Relaxed structures from a DFT study of neopentane adsorbed on bare Cu(111)

They can include metastable forms and reference structures, such as a clean host or a free molecule. Learned potentials proposed many of the starting structures, and made any amorphous part.

A slab (C5Cu64H12), relaxed in r2SCAN+rVV10 with the first 32 atoms held:
81
Lattice="10.07 0 0 -5.035 8.7209 0 0 0 27" pbc="T T F"
Cu 0 1.454 5
Cu 2.518 1.454 5
Cu 5.035 1.454 5
Cu 7.553 1.454 5
Cu -1.259 3.634 5
Cu 1.259 3.634 5
Cu 3.776 3.634 5
Cu 6.294 3.634 5
Cu -2.518 5.814 5
Cu 0 5.814 5
Cu 2.518 5.814 5
Cu 5.035 5.814 5
Cu -3.776 7.994 5
Cu -1.259 7.994 5
Cu 1.259 7.994 5
Cu 3.776 7.994 5
Cu 1.259 0.727 7.056
Cu 3.776 0.727 7.056
Cu 6.294 0.727 7.056
Cu 8.811 0.727 7.056
Cu 0 2.907 7.056
Cu 2.518 2.907 7.056
Cu 5.035 2.907 7.056
Cu 7.553 2.907 7.056
Cu -1.259 5.087 7.056
Cu 1.259 5.087 7.056
Cu 3.776 5.087 7.056
Cu 6.294 5.087 7.056
Cu -2.518 7.267 7.056
Cu 0 7.267 7.056
Cu 2.518 7.267 7.056
Cu 5.035 7.267 7.056
Cu 2.479 0.021 9.094
Cu 4.997 0.022 9.096
Cu 7.516 0.022 9.097
Cu 10.033 0.021 9.095
Cu 1.221 2.201 9.098
Cu 3.739 2.201 9.096
Cu 6.256 2.202 9.098
Cu 8.773 2.201 9.097
Cu -0.038 4.382 9.101
Cu 2.479 4.382 9.101
Cu 4.998 4.382 9.096
Cu 7.514 4.382 9.096
Cu -1.297 6.563 9.097
Cu 1.221 6.562 9.101
Cu 3.739 6.563 9.098
Cu 6.256 6.563 9.094
Cu -0.049 1.478 11.126
Cu 2.472 1.478 11.126
Cu 4.987 1.481 11.13
Cu 7.504 1.481 11.131
Cu -1.313 3.658 11.123
Cu 1.211 3.656 11.127
Cu 3.735 3.658 11.122
Cu 6.246 3.661 11.13
Cu -2.57 5.841 11.125
Cu -0.052 5.844 11.128
Cu 2.474 5.843 11.128
Cu 4.991 5.841 11.126
Cu -3.824 8.021 11.127
Cu -1.308 8.025 11.125
Cu 1.211 8.029 11.122
Cu 3.73 8.024 11.125
H 1.202 3.65 13.444
H -0.063 5.838 13.427
H 2.466 5.84 13.436
C 1.198 3.675 14.546
C -0.051 5.836 14.529
C 2.445 5.838 14.538
H 0.31 3.133 14.879
H 2.085 3.134 14.885
H -0.967 5.341 14.861
H 3.36 5.344 14.877
H -0.08 6.879 14.854
H 2.471 6.881 14.864
C 1.196 5.119 15.045
C 1.19 5.129 16.577
H 0.305 4.62 16.965
H 2.073 4.621 16.972
H 1.188 6.152 16.959

A slab (C5Cu64H12), relaxed in r2SCAN+rVV10 with the first 32 atoms held:
81
Lattice="10.07 0 0 -5.035 8.7209 0 0 0 27" pbc="T T F"
Cu 0 1.454 5
Cu 2.518 1.454 5
Cu 5.035 1.454 5
Cu 7.553 1.454 5
Cu -1.259 3.634 5
Cu 1.259 3.634 5
Cu 3.776 3.634 5
Cu 6.294 3.634 5
Cu -2.518 5.814 5
Cu 0 5.814 5
Cu 2.518 5.814 5
Cu 5.035 5.814 5
Cu -3.776 7.994 5
Cu -1.259 7.994 5
Cu 1.259 7.994 5
Cu 3.776 7.994 5
Cu 1.259 0.727 7.056
Cu 3.776 0.727 7.056
Cu 6.294 0.727 7.056
Cu 8.811 0.727 7.056
Cu 0 2.907 7.056
Cu 2.518 2.907 7.056
Cu 5.035 2.907 7.056
Cu 7.553 2.907 7.056
Cu -1.259 5.087 7.056
Cu 1.259 5.087 7.056
Cu 3.776 5.087 7.056
Cu 6.294 5.087 7.056
Cu -2.518 7.267 7.056
Cu 0 7.267 7.056
Cu 2.518 7.267 7.056
Cu 5.035 7.267 7.056
Cu 2.48 0.022 9.101
Cu 4.997 0.022 9.1
Cu 7.516 0.022 9.095
Cu 10.032 0.022 9.096
Cu 1.221 2.202 9.097
Cu 3.739 2.202 9.101
Cu 6.257 2.203 9.097
Cu 8.774 2.203 9.094
Cu -0.038 4.382 9.094
Cu 2.479 4.383 9.096
Cu 4.998 4.383 9.097
Cu 7.516 4.382 9.095
Cu -1.296 6.561 9.098
Cu 1.222 6.561 9.096
Cu 3.739 6.562 9.098
Cu 6.256 6.561 9.097
Cu -0.052 1.481 11.124
Cu 2.466 1.483 11.128
Cu 4.992 1.484 11.127
Cu 7.509 1.481 11.126
Cu -1.305 3.661 11.127
Cu 1.21 3.665 11.125
Cu 3.728 3.668 11.122
Cu 6.249 3.665 11.125
Cu -2.566 5.839 11.126
Cu -0.045 5.838 11.125
Cu 2.47 5.842 11.13
Cu 4.987 5.842 11.131
Cu -3.829 8.018 11.123
Cu -1.305 8.017 11.127
Cu 1.218 8.019 11.122
Cu 3.729 8.021 11.13
H 2.452 1.407 13.416
H 4.975 1.584 13.445
H -1.168 8.033 13.446
C 2.456 1.407 14.518
C 4.946 1.581 14.546
C -1.185 8.058 14.548
H 1.573 0.85 14.843
H 2.352 2.446 14.841
H 5.889 1.152 14.894
H 4.896 2.623 14.871
H -2.037 7.456 14.874
H -0.266 7.579 14.896
C 3.745 0.778 15.045
C 3.726 0.788 16.577
H 2.874 0.22 16.958
H 4.639 0.343 16.979
H 3.651 1.81 16.957

A slab (C5Cu64H12), relaxed in r2SCAN+rVV10 with the first 32 atoms held:
81
Lattice="10.07 0 0 -5.035 8.7209 0 0 0 27" pbc="T T F"
Cu 0 1.454 5
Cu 2.518 1.454 5
Cu 5.035 1.454 5
Cu 7.553 1.454 5
Cu -1.259 3.634 5
Cu 1.259 3.634 5
Cu 3.776 3.634 5
Cu 6.294 3.634 5
Cu -2.518 5.814 5
Cu 0 5.814 5
Cu 2.518 5.814 5
Cu 5.035 5.814 5
Cu -3.776 7.994 5
Cu -1.259 7.994 5
Cu 1.259 7.994 5
Cu 3.776 7.994 5
Cu 1.259 0.727 7.056
Cu 3.776 0.727 7.056
Cu 6.294 0.727 7.056
Cu 8.811 0.727 7.056
Cu 0 2.907 7.056
Cu 2.518 2.907 7.056
Cu 5.035 2.907 7.056
Cu 7.553 2.907 7.056
Cu -1.259 5.087 7.056
Cu 1.259 5.087 7.056
Cu 3.776 5.087 7.056
Cu 6.294 5.087 7.056
Cu -2.518 7.267 7.056
Cu 0 7.267 7.056
Cu 2.518 7.267 7.056
Cu 5.035 7.267 7.056
Cu 2.478 0.023 9.094
Cu 4.998 0.022 9.1
Cu 7.515 0.022 9.099
Cu 10.034 0.022 9.094
Cu 1.222 2.201 9.095
Cu 3.738 2.202 9.095
Cu 6.256 2.203 9.098
Cu 8.775 2.201 9.095
Cu -0.038 4.382 9.099
Cu 2.481 4.381 9.096
Cu 4.997 4.382 9.098
Cu 7.515 4.382 9.098
Cu -1.296 6.562 9.1
Cu 1.22 6.563 9.104
Cu 3.74 6.562 9.096
Cu 6.256 6.563 9.095
Cu -0.046 1.481 11.127
Cu 2.47 1.481 11.129
Cu 4.985 1.487 11.125
Cu 7.507 1.486 11.124
Cu -1.309 3.658 11.124
Cu 1.214 3.656 11.123
Cu 3.73 3.66 11.129
Cu 6.245 3.662 11.131
Cu -2.571 5.841 11.126
Cu -0.051 5.839 11.131
Cu 2.478 5.837 11.123
Cu 4.99 5.841 11.129
Cu -3.823 8.022 11.128
Cu -1.313 8.026 11.12
Cu 1.212 8.027 11.131
Cu 3.735 8.022 11.122
H 1.415 7.946 13.346
H 0.101 5.756 13.361
H 2.568 5.767 13.799
C -0.097 5.917 14.434
C 1.186 8.058 14.42
H -1.04 6.463 14.517
H 0.26 8.633 14.501
H -0.224 4.929 14.883
C 2.361 5.902 14.869
H 2 8.641 14.859
C 1.061 6.683 15.072
H 2.301 4.91 15.322
H 3.212 6.43 15.306
C 0.789 6.856 16.57
H -0.137 7.412 16.737
H 0.696 5.885 17.062
H 1.604 7.402 17.051

A slab (C5Cu64H12), relaxed in r2SCAN+rVV10 with the first 32 atoms held:
81
Lattice="10.07 0 0 -5.035 8.7209 0 0 0 27" pbc="T T F"
Cu 0 1.454 5
Cu 2.518 1.454 5
Cu 5.035 1.454 5
Cu 7.553 1.454 5
Cu -1.259 3.634 5
Cu 1.259 3.634 5
Cu 3.776 3.634 5
Cu 6.294 3.634 5
Cu -2.518 5.814 5
Cu 0 5.814 5
Cu 2.518 5.814 5
Cu 5.035 5.814 5
Cu -3.776 7.994 5
Cu -1.259 7.994 5
Cu 1.259 7.994 5
Cu 3.776 7.994 5
Cu 1.259 0.727 7.056
Cu 3.776 0.727 7.056
Cu 6.294 0.727 7.056
Cu 8.811 0.727 7.056
Cu 0 2.907 7.056
Cu 2.518 2.907 7.056
Cu 5.035 2.907 7.056
Cu 7.553 2.907 7.056
Cu -1.259 5.087 7.056
Cu 1.259 5.087 7.056
Cu 3.776 5.087 7.056
Cu 6.294 5.087 7.056
Cu -2.518 7.267 7.056
Cu 0 7.267 7.056
Cu 2.518 7.267 7.056
Cu 5.035 7.267 7.056
Cu 2.481 0.021 9.095
Cu 4.996 0.022 9.095
Cu 7.515 0.021 9.101
Cu 10.032 0.021 9.1
Cu 1.222 2.202 9.098
Cu 3.739 2.202 9.095
Cu 6.255 2.202 9.098
Cu 8.774 2.201 9.101
Cu -0.037 4.382 9.097
Cu 2.481 4.38 9.095
Cu 4.997 4.38 9.094
Cu 7.514 4.382 9.096
Cu -1.297 6.562 9.098
Cu 1.221 6.561 9.097
Cu 3.739 6.56 9.098
Cu 6.256 6.56 9.096
Cu -0.044 1.482 11.129
Cu 2.474 1.48 11.126
Cu 4.983 1.48 11.125
Cu 7.5 1.482 11.128
Cu -1.307 3.666 11.124
Cu 1.212 3.662 11.127
Cu 3.729 3.66 11.127
Cu 6.245 3.663 11.126
Cu -2.565 5.84 11.13
Cu -0.049 5.84 11.131
Cu 2.467 5.836 11.124
Cu 4.99 5.836 11.124
Cu -3.817 8.017 11.122
Cu -1.307 8.02 11.13
Cu 1.204 8.017 11.122
Cu 3.729 8.015 11.126
H 3.719 7.916 13.407
H -0.07 1.397 13.453
H 7.473 1.374 13.46
C 3.724 7.91 14.51
C 7.493 1.34 14.561
C -0.081 1.36 14.554
H 2.842 7.351 14.833
H 4.617 7.365 14.826
H 6.583 0.827 14.885
H 0.839 0.862 14.871
H -0.059 2.392 14.914
H 7.457 2.372 14.919
C 8.749 0.619 15.049
C 8.754 0.583 16.581
H 7.879 0.051 16.96
H 9.648 0.077 16.954
H 8.742 1.595 16.992

A slab (C5Cu64H12), relaxed in rev-vdW-DF2 with the first 32 atoms held:
81
Lattice="10.204 0 0 -5.102 8.8369 0 0 0 27.3591" pbc="T T F"
Cu 0 1.473 5.066
Cu 2.551 1.473 5.066
Cu 5.102 1.473 5.066
Cu 7.653 1.473 5.066
Cu -1.276 3.682 5.066
Cu 1.276 3.682 5.066
Cu 3.826 3.682 5.066
Cu 6.378 3.682 5.066
Cu -2.551 5.891 5.066
Cu 0 5.891 5.066
Cu 2.551 5.891 5.066
Cu 5.102 5.891 5.066
Cu -3.826 8.1 5.066
Cu -1.276 8.1 5.066
Cu 1.276 8.1 5.066
Cu 3.826 8.1 5.066
Cu 1.276 0.737 7.15
Cu 3.826 0.737 7.15
Cu 6.378 0.737 7.15
Cu 8.928 0.737 7.15
Cu 0 2.946 7.15
Cu 2.551 2.946 7.15
Cu 5.102 2.946 7.15
Cu 7.653 2.946 7.15
Cu -1.276 5.155 7.15
Cu 1.276 5.155 7.15
Cu 3.826 5.155 7.15
Cu 6.378 5.155 7.15
Cu -2.551 7.364 7.15
Cu 0 7.364 7.15
Cu 2.552 7.364 7.15
Cu 5.102 7.364 7.15
Cu 2.517 0.018 9.213
Cu 5.068 0.019 9.214
Cu 7.62 0.02 9.216
Cu 10.171 0.018 9.214
Cu 1.242 2.226 9.214
Cu 3.794 2.227 9.214
Cu 6.344 2.228 9.217
Cu 8.895 2.227 9.216
Cu -0.034 4.437 9.216
Cu 2.518 4.437 9.216
Cu 5.07 4.438 9.214
Cu 7.619 4.438 9.215
Cu -1.31 6.647 9.215
Cu 1.242 6.647 9.217
Cu 3.795 6.647 9.215
Cu 6.345 6.647 9.214
Cu -0.041 1.493 11.274
Cu 2.513 1.492 11.273
Cu 5.062 1.495 11.278
Cu 7.612 1.496 11.279
Cu -1.319 3.703 11.272
Cu 1.236 3.7 11.269
Cu 3.791 3.702 11.269
Cu 6.338 3.704 11.278
Cu -2.593 5.914 11.274
Cu -0.042 5.915 11.273
Cu 2.515 5.915 11.27
Cu 5.066 5.914 11.273
Cu -3.866 8.123 11.277
Cu -1.316 8.125 11.274
Cu 1.235 8.127 11.272
Cu 3.787 8.125 11.275
H 1.428 3.551 13.718
H 0.119 5.735 13.711
H 2.669 5.778 13.7
C 1.434 3.583 14.826
C 0.146 5.732 14.819
C 2.651 5.774 14.808
H 3.582 5.292 15.147
H 2.662 6.824 15.141
H 0.552 3.023 15.175
H 2.338 3.052 15.163
H -0.766 5.22 15.168
H 0.103 6.781 15.152
C 1.413 5.032 15.326
C 1.42 5.041 16.863
H 1.404 6.072 17.25
H 0.541 4.513 17.263
H 2.322 4.544 17.254

A slab (C5Cu64H12), relaxed in vdW-DF2 with the first 32 atoms held:
81
Lattice="10.6168 0 0 -5.3084 9.1944 0 0 0 28.4661" pbc="T T F"
Cu 0 1.533 5.271
Cu 2.655 1.533 5.271
Cu 5.308 1.533 5.271
Cu 7.963 1.533 5.271
Cu -1.327 3.831 5.271
Cu 1.327 3.831 5.271
Cu 3.981 3.831 5.271
Cu 6.636 3.831 5.271
Cu -2.655 6.13 5.271
Cu 0 6.13 5.271
Cu 2.655 6.13 5.271
Cu 5.308 6.13 5.271
Cu -3.981 8.428 5.271
Cu -1.327 8.428 5.271
Cu 1.327 8.428 5.271
Cu 3.981 8.428 5.271
Cu 1.327 0.766 7.439
Cu 3.981 0.766 7.439
Cu 6.636 0.766 7.439
Cu 9.289 0.766 7.439
Cu 0 3.065 7.439
Cu 2.655 3.065 7.439
Cu 5.308 3.065 7.439
Cu 7.963 3.065 7.439
Cu -1.327 5.363 7.439
Cu 1.327 5.363 7.439
Cu 3.981 5.363 7.439
Cu 6.636 5.363 7.439
Cu -2.655 7.662 7.439
Cu 0 7.662 7.439
Cu 2.655 7.662 7.439
Cu 5.308 7.662 7.439
Cu 2.633 0.012 9.587
Cu 5.287 0.013 9.587
Cu 7.943 0.014 9.588
Cu 10.597 0.013 9.588
Cu 1.306 2.309 9.587
Cu 3.961 2.31 9.587
Cu 6.615 2.312 9.59
Cu 9.268 2.311 9.588
Cu -0.022 4.61 9.588
Cu 2.634 4.61 9.586
Cu 5.289 4.61 9.587
Cu 7.941 4.61 9.588
Cu -1.349 6.909 9.587
Cu 1.306 6.91 9.587
Cu 3.963 6.91 9.587
Cu 6.616 6.91 9.587
Cu -0.019 1.544 11.742
Cu 2.637 1.543 11.741
Cu 5.29 1.545 11.745
Cu 7.944 1.545 11.745
Cu -1.348 3.842 11.739
Cu 1.31 3.84 11.733
Cu 3.967 3.841 11.735
Cu 6.617 3.844 11.745
Cu -2.674 6.142 11.742
Cu -0.02 6.143 11.735
Cu 2.64 6.144 11.731
Cu 5.293 6.142 11.741
Cu -4 8.441 11.744
Cu -1.346 8.442 11.742
Cu 1.308 8.444 11.738
Cu 3.964 8.442 11.741
H 1.459 3.862 14.468
H 0.158 6.09 14.459
H 2.74 6.104 14.458
C 1.46 3.896 15.564
C 0.184 6.081 15.555
C 2.714 6.094 15.554
H 0.576 3.352 15.912
H 2.348 3.36 15.911
H -0.725 5.581 15.903
H 3.629 5.603 15.902
H 0.153 7.12 15.896
H 2.735 7.133 15.896
C 1.453 5.359 16.072
C 1.454 5.365 17.622
H 0.572 4.852 18.015
H 2.341 4.86 18.014
H 1.449 6.388 18.008

The free adsorbate (C5H12), relaxed in rev-vdW-DF2:
17
C5H12
C 1.237 0.888 -0.186
C 0 0 0
C -0.369 -0.651 -1.339
C -1.174 0.856 0.493
C 0.305 -1.092 1.033
H 1.045 1.682 -0.924
H 2.097 0.297 -0.54
H 1.524 1.369 0.762
H -1.255 -1.295 -1.234
H 0.458 -1.273 -1.717
H -0.593 0.112 -2.101
H -0.936 1.336 1.454
H -2.077 0.242 0.635
H -1.415 1.65 -0.231
H 1.146 -1.723 0.704
H 0.573 -0.652 2.006
H -0.568 -1.745 1.186

The free adsorbate (C5H12), relaxed in vdW-DF2:
17
C5H12
C 1.248 0.896 -0.188
C 0 0 0
C -0.372 -0.657 -1.352
C -1.185 0.864 0.497
C 0.308 -1.102 1.042
H 1.057 1.684 -0.921
H 2.101 0.309 -0.539
H 1.533 1.373 0.754
H -1.252 -1.297 -1.246
H 0.45 -1.274 -1.726
H -0.595 0.101 -2.107
H -0.948 1.34 1.452
H -2.081 0.254 0.638
H -1.423 1.652 -0.222
H 1.143 -1.728 0.715
H 0.574 -0.664 2.008
H -0.559 -1.75 1.194
